Relaxed crystal structures

Ru2GeSi (Pmma), relaxed in r2SCAN:
{"group": "Pmma", "cell": {"a": 4.197, "b": 2.961, "c": 8.371}, "sites": [["Ge", "2e", 0.25, 0, 0.1275], ["Si", "2e", 0.25, 0, 0.6212], ["Ru", "2f", 0.25, 0.5, 0.8675], ["Ru", "2f", 0.25, 0.5, 0.3813]]}

Ru3GeSi2 (Pmma), relaxed in r2SCAN:
{"group": "Pmma", "cell": {"a": 4.172, "b": 2.945, "c": 12.496}, "sites": [["Ge", "2e", 0.25, 0, 0.0859], ["Si", "2e", 0.25, 0, 0.7452], ["Si", "2e", 0.25, 0, 0.4181], ["Ru", "2f", 0.25, 0.5, 0.9106], ["Ru", "2f", 0.25, 0.5, 0.2575], ["Ru", "2f", 0.25, 0.5, 0.5811]]}

Ru2Pt (R-3m), relaxed in r2SCAN:
{"group": "R-3m", "cell": {"a": 2.726, "c": 39.455}, "sites": [["Ru", "6c", 0, 0, 0.0871], ["Ru", "6c", 0, 0, 0.1935], ["Pt", "6c", 0, 0, 0.303]]}

Ru2Pt (P-3m1), relaxed in r2SCAN:
{"group": "P-3m1", "cell": {"a": 2.703, "c": 13.424}, "sites": [["Pt", "2d", "1/3", "2/3", 0.0902], ["Ru", "2c", 0, 0, 0.2602], ["Ru", "2d", "1/3", "2/3", 0.5844]]}

Ru3Pt2 (P63/mmc), relaxed in r2SCAN:
{"group": "P6_3/mmc", "cell": {"a": 2.715, "c": 22.302}, "sites": [["Pt", "4f", "1/3", "2/3", 0.0542], ["Ru", "4e", 0, 0, 0.157], ["Ru", "2d", "1/3", "2/3", 0.75]]}

Ru3Pt2 (P4/nmm), relaxed in r2SCAN:
{"group": "P4/nmm", "origin": 2, "cell": {"a": 2.705, "c": 19.428}, "sites": [["Pt", "2c", 0.25, 0.25, 0.0544], ["Ru", "2c", 0.25, 0.25, 0.843], ["Ru", "2c", 0.25, 0.25, 0.2466], ["Pt", "2c", 0.25, 0.25, 0.6491], ["Ru", "2c", 0.25, 0.25, 0.4554]]}

Ru3Pt2 (R-3m), relaxed in r2SCAN:
{"group": "R-3m", "cell": {"a": 2.716, "c": 66.843}, "sites": [["Pt", "3a", 0, 0, 0], ["Pt", "3b", 0, 0, 0.5], ["Pt", "6c", 0, 0, 0.1309], ["Ru", "6c", 0, 0, 0.7013], ["Ru", "6c", 0, 0, 0.3991], ["Ru", "6c", 0, 0, 0.7635]]}
